Relaxed structures from a DFT study of these cases:
- the reaction Zr* + F* + CH3OH(g) → Zr(OCH3)* + HF(g) at a top Zr atom (originally bonded to 6 F) on β-ZrF4(-111)
- the reaction Zr(OCH3)* + 3 F* → Zr vacancy + ZrF3(OCH3)(g) at a top Zr atom (originally bonded to 6 F) on β-ZrF4(-111)
- the reaction Zr* + 4 F* → Zr vacancy + ZrF4(g) at a top Zr atom (originally bonded to 6 F) on β-ZrF4(-111)
- the reaction Zr* + 4 F* + CH3OH(g) → Zr vacancy + ZrF3(OCH3)(g) + HF(g) at a top Zr atom (originally bonded to 6 F) on β-ZrF4(-111)
- the etch reaction ZrF4(s) + CH3OH(g) → ZrF3(OCH3)(g) + HF(g) of bulk ZrF4 (C2/c)
- the reaction Zr* + F* + Si(CH3)3(OCH3)(g) → Zr(OCH3)* + SiF(CH3)3(g) at a top Zr atom (originally bonded to 6 F) on β-ZrF4(-111)
- the reaction Zr* + 4 F* + Si(CH3)3(OCH3)(g) → Zr vacancy + ZrF3(OCH3)(g) + SiF(CH3)3(g) at a top Zr atom (originally bonded to 6 F) on β-ZrF4(-111)
- a top Zr atom (originally bonded to 6 F) carrying 1 OCH3 (the surface has 1 F fewer) on β-ZrF4(-111)

They can include metastable forms and reference structures, such as a clean host or a free molecule. Learned potentials proposed many of the starting structures, and made any amorphous part.

A slab (CF107H3OZr27), relaxed in r2SCAN+rVV10 with the first 40 atoms held:
139
Lattice="12.5928 0 0 -5.6259 14.2797 0 0 0 30" pbc="T T F"
F 6.562 5.092 6
F 6.148 13.282 6.018
F -0.37 8.184 6.238
F 1.135 10.67 6.421
F 6.27 8.835 6.526
F -0.159 4.394 6.559
F 0.443 13.901 6.705
F 3.51 0.959 6.776
F 0.489 1.557 6.794
F 4.364 11.042 6.801
F -3.847 11.376 6.829
F 8.179 2.036 6.931
F 2.119 6.652 6.933
F -2.265 6.295 7.135
F 5.268 2.695 7.272
Zr 12.093 0.12 7.498
Zr 0.02 9.569 7.461
F -1.667 10.677 7.642
F 10.385 1.208 7.726
Zr 5.885 4.556 7.659
F 4.163 5.598 7.713
Zr 5.387 9.849 7.846
Zr 4.942 0.502 7.925
Zr -1.109 5.087 8.024
F 9.955 3.728 8.215
F 3.912 8.376 8.154
F -2.123 13.208 8.306
F -4.617 13.315 8.34
F 6.993 10.913 8.529
F 7.528 3.866 8.616
F 1.436 8.527 8.563
Zr -3.421 11.593 8.655
F 5.202 13.104 8.728
Zr 8.681 2.07 8.759
F 0.542 6.084 8.799
Zr 2.582 6.747 8.757
F -1.248 8.412 8.835
F 6.688 1.378 8.873
F 6.454 6.139 8.859
F 0.396 10.797 9.154
F 6.274 8.591 9.335
F -0.278 3.618 9.368
F -3.405 9.604 9.402
F 8.81 0.096 9.464
F -0.171 0.945 9.478
F 4.401 10.834 9.535
F 0.055 13.415 9.461
F 4.046 1.558 9.575
F 5.014 3.984 9.568
F 2.643 4.788 9.673
F -1.962 6.075 9.757
F 4.331 6.813 10.075
F 8.292 7.268 10.139
F 10.354 2.16 10.166
F -1.763 11.545 10.17
F 2.15 12.142 10.178
F 1.73 2.49 10.362
Zr -2.416 7.993 10.417
Zr 4.076 12.696 10.386
F -4.27 12.039 10.614
Zr 6.245 7.139 10.723
F 7.938 2.637 10.807
Zr 3.614 3.167 10.762
F 1.87 7.257 10.811
Zr 0.134 11.922 10.831
Zr -0.318 2.311 10.955
F -0.48 7.89 11.144
F 5.961 12.751 11.113
F 6.791 5.164 11.231
F 0.805 9.951 11.435
F 5.652 8.983 11.604
F 5.589 2.808 11.654
F -0.853 4.268 11.709
F -2.523 9.364 11.837
F -0.498 13.796 11.843
F 0.281 0.476 11.879
F 3.762 14.082 11.895
F 4.008 11.325 11.993
F 9.225 4.317 12.124
F 3.519 4.631 12.13
F -2.538 6.715 12.132
F 3.45 1.72 12.198
F 3.128 8.934 12.186
F -3.109 13.622 12.313
F 5.042 6.672 12.432
F 7.465 7.39 12.409
F 10.862 1.961 12.502
Zr 7.288 3.618 12.488
Zr 1.081 8.195 12.487
F -1.001 11.428 12.524
F 1.443 12.153 12.485
Zr 7.556 12.763 12.517
F 0.9 2.782 12.632
F 6.3 11.134 13.114
F -3.753 11.179 13.09
F -0.118 6.525 13.185
Zr -1.758 5.153 13.319
Zr 4.73 9.732 13.267
F 8.173 2.012 13.412
F 2.338 6.727 13.4
Zr 4.1 0.05 13.524
F -0.705 8.903 13.56
F 5.577 13.542 13.588
F 5.54 4.226 13.661
F 7.779 5.181 13.844
Zr 9.946 0.739 13.888
F 1.607 9.698 13.923
Zr 4.061 5.716 14.035
Zr -2.095 10.398 14.002
F 9.12 8.754 14.118
F 5.099 1.524 14.227
F 6.468 8.891 14.229
F -4.718 13.253 14.322
F 2.91 13.506 14.272
F 10.098 3.704 14.38
F 2.735 4.015 14.379
F -0.11 4.36 14.427
F 4.097 8.209 14.376
F 0.269 13.405 14.361
F 2.49 1.119 14.514
Zr 7.786 7.234 14.503
F 3.659 10.981 14.493
Zr 1.611 11.802 14.546
F -2.123 12.643 14.477
F -0.555 1.544 14.65
F 9.799 6.37 14.633
Zr 1.129 2.682 14.741
F 5.891 6.438 14.843
F -0.224 10.989 14.94
F 9.659 1.119 15.703
F 3.584 5.901 15.849
F -2.562 10.371 15.824
F 7.9 7.435 16.365
F 1.91 11.964 16.394
O 1.239 2.894 16.595
C 1.343 3.247 17.954
H 1.861 4.203 18.041
H 0.345 3.326 18.386
H 1.907 2.477 18.481

A slab (CF107H3OZr27), relaxed in r2SCAN+rVV10 with the first 40 atoms held:
139
Lattice="12.5928 0 0 -5.6259 14.2797 0 0 0 30" pbc="T T F"
F 6.562 5.092 6
F 6.148 13.282 6.018
F -0.37 8.184 6.238
F 1.135 10.67 6.421
F 6.27 8.835 6.526
F -0.159 4.394 6.559
F 0.443 13.901 6.705
F 3.51 0.959 6.776
F 0.489 1.557 6.794
F 4.364 11.042 6.801
F -3.847 11.376 6.829
F 8.179 2.036 6.931
F 2.119 6.652 6.933
F -2.265 6.295 7.135
F 5.268 2.695 7.272
Zr 12.093 0.12 7.498
Zr 0.02 9.569 7.461
F -1.667 10.677 7.642
F 10.385 1.208 7.726
Zr 5.885 4.556 7.659
F 4.163 5.598 7.713
Zr 5.387 9.849 7.846
Zr 4.942 0.502 7.925
Zr -1.109 5.087 8.024
F 9.955 3.728 8.215
F 3.912 8.376 8.154
F -2.123 13.208 8.306
F -4.617 13.315 8.34
F 6.993 10.913 8.529
F 7.528 3.866 8.616
F 1.436 8.527 8.563
Zr -3.421 11.593 8.655
F 5.202 13.104 8.728
Zr 8.681 2.07 8.759
F 0.542 6.084 8.799
Zr 2.582 6.747 8.757
F -1.248 8.412 8.835
F 6.688 1.378 8.873
F 6.454 6.139 8.859
F 0.396 10.797 9.154
F 6.275 8.591 9.335
F -0.277 3.618 9.368
F -3.405 9.604 9.402
F 8.81 0.096 9.464
F -0.171 0.945 9.478
F 4.402 10.834 9.536
F 0.055 13.415 9.462
F 4.046 1.558 9.575
F 5.015 3.984 9.568
F 2.643 4.787 9.672
F -1.962 6.075 9.757
F 4.332 6.814 10.075
F 8.292 7.267 10.138
F 10.354 2.16 10.167
F -1.763 11.545 10.17
F 2.151 12.141 10.178
F 1.731 2.49 10.363
Zr -2.416 7.993 10.417
Zr 4.076 12.697 10.386
F -4.269 12.039 10.613
Zr 6.246 7.138 10.721
F 7.937 2.637 10.806
Zr 3.615 3.167 10.762
F 1.87 7.257 10.81
Zr 0.133 11.923 10.831
Zr -0.318 2.311 10.956
F -0.48 7.889 11.143
F 5.961 12.749 11.113
F 6.793 5.163 11.23
F 0.804 9.951 11.436
F 5.651 8.983 11.603
F 5.589 2.807 11.655
F -0.852 4.268 11.708
F -2.521 9.364 11.837
F -0.499 13.797 11.844
F 0.281 0.475 11.878
F 3.764 14.083 11.895
F 4.007 11.325 11.994
F 9.225 4.316 12.122
F 3.521 4.634 12.128
F -2.538 6.715 12.132
F 3.45 1.721 12.201
F 3.128 8.934 12.186
F -3.11 13.623 12.315
F 5.045 6.671 12.43
F 7.466 7.392 12.409
F 10.864 1.961 12.503
Zr 7.288 3.618 12.487
Zr 1.08 8.194 12.487
F -1.002 11.429 12.524
F 1.443 12.153 12.485
Zr 7.555 12.763 12.516
F 0.899 2.782 12.634
F 6.297 11.133 13.114
F -3.754 11.177 13.088
F -0.119 6.525 13.184
Zr -1.759 5.152 13.318
Zr 4.729 9.732 13.266
F 8.172 2.011 13.41
F 2.335 6.725 13.4
Zr 4.1 0.05 13.526
F -0.706 8.904 13.56
F 5.578 13.545 13.588
F 5.541 4.227 13.66
F 7.781 5.182 13.842
Zr 9.946 0.741 13.889
F 1.607 9.694 13.925
Zr 4.062 5.72 14.033
Zr -2.096 10.398 14.001
F 9.121 8.754 14.117
F 5.093 1.523 14.237
F 6.468 8.892 14.23
F -4.72 13.245 14.323
F 2.912 13.505 14.271
F 10.095 3.701 14.377
F 2.735 4.018 14.375
F -0.113 4.361 14.425
F 4.1 8.199 14.369
F 0.269 13.405 14.358
F 2.486 1.117 14.516
Zr 7.787 7.235 14.503
F 3.657 10.978 14.495
Zr 1.611 11.802 14.545
F -2.124 12.642 14.478
F 9.8 6.369 14.633
F -0.554 1.546 14.654
Zr 1.13 2.683 14.743
F 5.893 6.436 14.844
F -0.223 10.989 14.94
F 9.658 1.119 15.704
F 3.581 5.904 15.848
F -2.563 10.371 15.823
F 7.9 7.438 16.364
F 1.904 11.975 16.394
O 1.245 2.919 16.593
C 1.362 3.343 17.931
H 1.817 4.335 17.957
H 0.373 3.378 18.388
H 1.992 2.639 18.478

A slab (CF107H3OZr27), relaxed in r2SCAN+rVV10 with the first 40 atoms held:
139
Lattice="12.5928 0 0 -5.6259 14.2797 0 0 0 30" pbc="T T F"
F 6.562 5.092 6
F 6.148 13.282 6.018
F -0.37 8.184 6.238
F 1.135 10.67 6.421
F 6.27 8.835 6.526
F -0.159 4.394 6.559
F 0.443 13.901 6.705
F 3.51 0.959 6.776
F 0.489 1.557 6.794
F 4.364 11.042 6.801
F -3.847 11.376 6.829
F 8.179 2.036 6.931
F 2.119 6.652 6.933
F -2.265 6.295 7.135
F 5.268 2.695 7.272
Zr 12.093 0.12 7.498
Zr 0.02 9.569 7.461
F -1.667 10.677 7.642
F 10.385 1.208 7.726
Zr 5.885 4.556 7.659
F 4.163 5.598 7.713
Zr 5.387 9.849 7.846
Zr 4.942 0.502 7.925
Zr -1.109 5.087 8.024
F 9.955 3.728 8.215
F 3.912 8.376 8.154
F -2.123 13.208 8.306
F -4.617 13.315 8.34
F 6.993 10.913 8.529
F 7.528 3.866 8.616
F 1.436 8.527 8.563
Zr -3.421 11.593 8.655
F 5.202 13.104 8.728
Zr 8.681 2.07 8.759
F 0.542 6.084 8.799
Zr 2.582 6.747 8.757
F -1.248 8.412 8.835
F 6.688 1.378 8.873
F 6.454 6.139 8.859
F 0.396 10.797 9.154
F 6.275 8.591 9.333
F -0.286 3.613 9.366
F -3.406 9.605 9.401
F 8.808 0.098 9.462
F -0.165 0.955 9.472
F 4.401 10.838 9.538
F 0.054 13.416 9.461
F 4.035 1.557 9.573
F 5.021 3.984 9.571
F 2.648 4.783 9.67
F -1.962 6.072 9.756
F 4.331 6.812 10.072
F 8.293 7.268 10.133
F 10.354 2.148 10.201
F -1.764 11.544 10.167
F 2.152 12.146 10.179
F 1.724 2.506 10.394
Zr -2.416 7.992 10.415
Zr 4.078 12.7 10.391
F -4.261 12.044 10.615
Zr 6.246 7.137 10.721
F 7.938 2.645 10.791
Zr 3.623 3.167 10.765
F 1.869 7.257 10.807
Zr 0.132 11.921 10.83
Zr -0.321 2.312 10.957
F -0.482 7.876 11.147
F 5.969 12.717 11.101
F 6.808 5.165 11.223
F 0.791 9.947 11.436
F 5.641 8.979 11.598
F 5.594 2.802 11.653
F -0.822 4.274 11.713
F -2.513 9.364 11.832
F -0.501 13.804 11.84
F 0.254 0.46 11.867
F 3.815 14.119 11.883
F 4.001 11.336 12.004
F 9.246 4.302 12.113
F 3.516 4.626 12.132
F -2.548 6.714 12.127
F 3.452 1.725 12.21
F 3.123 8.938 12.179
F -3.121 13.64 12.327
F 5.049 6.657 12.423
F 7.465 7.407 12.405
Zr 7.295 3.62 12.483
Zr 1.079 8.191 12.489
F -1.009 11.44 12.523
F 1.437 12.15 12.479
Zr 7.552 12.751 12.509
F 10.922 2.004 12.575
F 0.886 2.735 12.668
F 6.309 11.117 13.102
F -3.74 11.182 13.077
F -0.126 6.524 13.199
Zr -1.768 5.157 13.316
Zr 4.726 9.726 13.264
F 8.193 2.015 13.377
F 2.334 6.719 13.388
Zr 4.108 0.051 13.525
F -0.704 8.905 13.561
F 5.574 13.51 13.587
F 5.552 4.221 13.654
F 7.793 5.193 13.819
Zr 9.97 0.751 13.903
F 1.611 9.696 13.921
Zr 4.06 5.711 14.037
Zr -2.09 10.4 14.004
F 9.118 8.769 14.114
F 6.461 8.894 14.232
F 2.938 13.472 14.241
F 5.078 1.526 14.255
F -4.712 13.214 14.326
F 0.281 13.412 14.345
F 10.076 3.74 14.406
F 2.722 4.01 14.378
F -0.118 4.333 14.408
F 4.099 8.186 14.355
F 2.472 1.131 14.546
Zr 7.787 7.241 14.501
F 3.669 10.961 14.509
Zr 1.624 11.806 14.541
F -2.121 12.658 14.486
F 9.802 6.389 14.626
Zr 1.1 2.668 14.744
F 5.901 6.431 14.835
O 12.014 1.441 14.881
F -0.219 10.997 14.931
F 9.467 1.146 15.675
F 3.586 5.914 15.84
F -2.564 10.387 15.824
H 6.164 13.962 15.986
C 12.167 0.696 16.122
H 0.632 0.591 16.38
F 7.9 7.457 16.359
F 1.912 11.988 16.388
F 1.236 3.061 16.586
H 11.634 1.207 16.921

A slab (CF107H3OZr27), relaxed in r2SCAN+rVV10 with the first 40 atoms held:
139
Lattice="12.5928 0 0 -5.6259 14.2797 0 0 0 30" pbc="T T F"
F 6.562 5.092 6
F 6.148 13.282 6.018
F -0.37 8.184 6.238
F 1.135 10.67 6.421
F 6.27 8.835 6.526
F -0.159 4.394 6.559
F 0.443 13.901 6.705
F 3.51 0.959 6.776
F 0.489 1.557 6.794
F 4.364 11.042 6.801
F -3.847 11.376 6.829
F 8.179 2.036 6.931
F 2.119 6.652 6.933
F -2.265 6.295 7.135
F 5.268 2.695 7.272
Zr 12.093 0.12 7.498
Zr 0.02 9.569 7.461
F -1.667 10.677 7.642
F 10.385 1.208 7.726
Zr 5.885 4.556 7.659
F 4.163 5.598 7.713
Zr 5.387 9.849 7.846
Zr 4.942 0.502 7.925
Zr -1.109 5.087 8.024
F 9.955 3.728 8.215
F 3.912 8.376 8.154
F -2.123 13.208 8.306
F -4.617 13.315 8.34
F 6.993 10.913 8.529
F 7.528 3.866 8.616
F 1.436 8.527 8.563
Zr -3.421 11.593 8.655
F 5.202 13.104 8.728
Zr 8.681 2.07 8.759
F 0.542 6.084 8.799
Zr 2.582 6.747 8.757
F -1.248 8.412 8.835
F 6.688 1.378 8.873
F 6.454 6.139 8.859
F 0.396 10.797 9.154
F 6.277 8.59 9.33
F -0.275 3.61 9.36
F -3.407 9.606 9.403
F 8.816 0.098 9.467
F -0.182 0.937 9.48
F 4.403 10.833 9.536
F 0.058 13.415 9.459
F 4.052 1.553 9.597
F 5.002 3.989 9.56
F 2.635 4.782 9.673
F -1.957 6.07 9.756
F 4.335 6.813 10.072
F 8.294 7.262 10.129
F 10.351 2.162 10.178
F -1.763 11.546 10.167
F 2.154 12.145 10.184
F 1.731 2.476 10.357
Zr -2.415 7.989 10.416
Zr 4.081 12.693 10.385
F -4.264 12.063 10.616
Zr 6.253 7.139 10.719
F 7.927 2.632 10.812
Zr 3.608 3.177 10.767
F 1.873 7.256 10.807
Zr 0.136 11.923 10.831
Zr -0.319 2.308 10.95
F -0.479 7.904 11.135
F 5.965 12.769 11.119
F 6.8 5.162 11.233
F 0.843 9.95 11.425
F 5.571 2.824 11.635
F 5.669 8.993 11.599
F -0.854 4.252 11.704
F -2.533 9.353 11.836
F -0.523 13.77 11.843
F 0.3 0.489 11.878
F 3.75 14.076 11.897
F 4.017 11.327 11.993
F 9.221 4.299 12.139
F 3.515 4.649 12.125
F -2.533 6.702 12.125
F 3.144 8.934 12.189
F 3.416 1.766 12.269
F -3.109 13.665 12.339
F 5.058 6.685 12.422
F 7.478 7.39 12.406
F 10.889 1.943 12.522
Zr 7.272 3.612 12.495
Zr 1.079 8.197 12.482
F -0.973 11.37 12.504
F 1.441 12.162 12.497
Zr -5.023 12.774 12.52
F 0.932 2.798 12.622
F 6.299 11.149 13.118
F -3.757 11.174 13.061
F -0.117 6.519 13.16
Zr -1.75 5.143 13.322
Zr 4.744 9.732 13.263
F 8.188 2.011 13.413
F 2.331 6.735 13.398
Zr 4.122 0.093 13.546
F -0.703 8.895 13.553
F 5.601 13.569 13.582
F 5.532 4.25 13.651
F 7.782 5.171 13.849
Zr 9.918 0.723 13.873
F 1.61 9.686 13.926
F 5.324 1.52 14.04
Zr 4.071 5.765 14.039
Zr -2.097 10.397 13.99
F 9.129 8.753 14.115
F 6.476 8.897 14.221
F -4.7 13.236 14.34
F 2.907 13.497 14.277
F 10.121 3.693 14.388
F 2.756 4.055 14.385
F -0.086 4.362 14.402
F 4.115 8.179 14.359
F -2.101 12.595 14.4
F 0.264 13.386 14.411
Zr 7.801 7.231 14.501
F 3.659 10.967 14.491
F 9.807 6.364 14.628
Zr 1.602 11.781 14.551
F -0.441 1.552 14.657
Zr 1.193 2.691 14.697
O 2.64 1.137 14.773
F 5.912 6.447 14.846
F -0.224 10.959 14.955
F 9.729 1.099 15.697
F -2.592 10.403 15.809
F 3.606 5.936 15.851
H 4 0.179 16.058
C 2.979 0.596 16.076
H -3.341 14.077 16.331
F 7.917 7.457 16.358
F 1.914 11.963 16.395
F 1.196 2.982 16.562
H 2.978 1.389 16.821
